Relaxed point defects in SrZrO3 (Pm-3m)

Each is one defect in a periodic cell, named by the atoms that it adds and removes. Nearby atoms may have rearranged, and its site needn't be the most stable one. Unless it was free, the lattice is the bulk crystal's, which may come from another functional.

La in place of one Sr atom (LaO36Sr11Zr12, charge +1), relaxed in r2SCAN:
60
Lattice="4.1475 8.2949 4.1475 4.1475 4.1475 -8.2949 -4.1475 8.2949 -4.1475" pbc="T T T"
O 1.666 12.442 -10.764
Zr 2.071 10.348 -10.357
Zr 2.077 14.54 -10.357
O 2.378 16.598 -10.024
O 2.097 10.756 -8.303
Sr 0.058 12.447 -8.282
Sr 4.102 12.446 -8.327
O 2.073 14.135 -8.3
Sr 4.178 16.587 -8.23
O 1.774 8.291 -6.593
O 1.78 16.596 -6.599
O 4.141 6.567 -6.253
O -0.022 10.706 -6.295
O -0.021 14.156 -6.274
Zr 2.056 6.236 -6.22
O 4.147 10.036 -6.176
Zr -2.085 10.378 -6.213
Zr 2.06 10.367 -6.233
Zr 6.208 10.361 -6.223
Zr 2.043 14.519 -6.226
Zr 6.198 14.522 -6.218
O 4.139 14.851 -6.172
O 4.137 18.312 -6.192
O 2.444 4.146 -5.963
O -1.766 8.297 -5.894
O 2.34 12.442 -5.886
O 2.041 6.553 -4.162
Sr 4.057 8.281 -4.172
O 2 10.016 -4.16
Sr -0.008 12.43 -4.25
La 8.196 12.444 -4.162
Sr 4.038 16.605 -4.16
Sr 0.006 8.296 -4.079
O -2.034 10.728 -4.142
O 6.298 10.807 -4.144
Sr 4.177 12.443 -4.131
O 6.273 14.07 -4.147
O 1.981 14.882 -4.147
O 1.966 18.323 -4.149
O 1.686 4.144 -2.355
O 1.707 12.448 -2.374
O 4.133 10.741 -2.153
Zr 2.057 6.221 -2.076
O -0.014 6.603 -2.064
Zr 2.055 10.369 -2.083
Zr 6.19 10.357 -2.064
O 4.133 14.164 -2.122
Zr 2.061 14.512 -2.076
O -0.015 9.986 -2.04
O -0.009 14.955 -1.959
O -1.747 4.138 -1.756
O 2.396 8.295 -1.788
Sr 4.088 12.46 -0.061
Sr 0.051 4.152 0.041
O 2.119 5.884 0.01
O 2.126 10.702 0.01
O 2.069 14.161 0.005
Sr 4.117 8.292 0.085
O 1.765 8.294 1.745
O 4.135 9.929 2.207
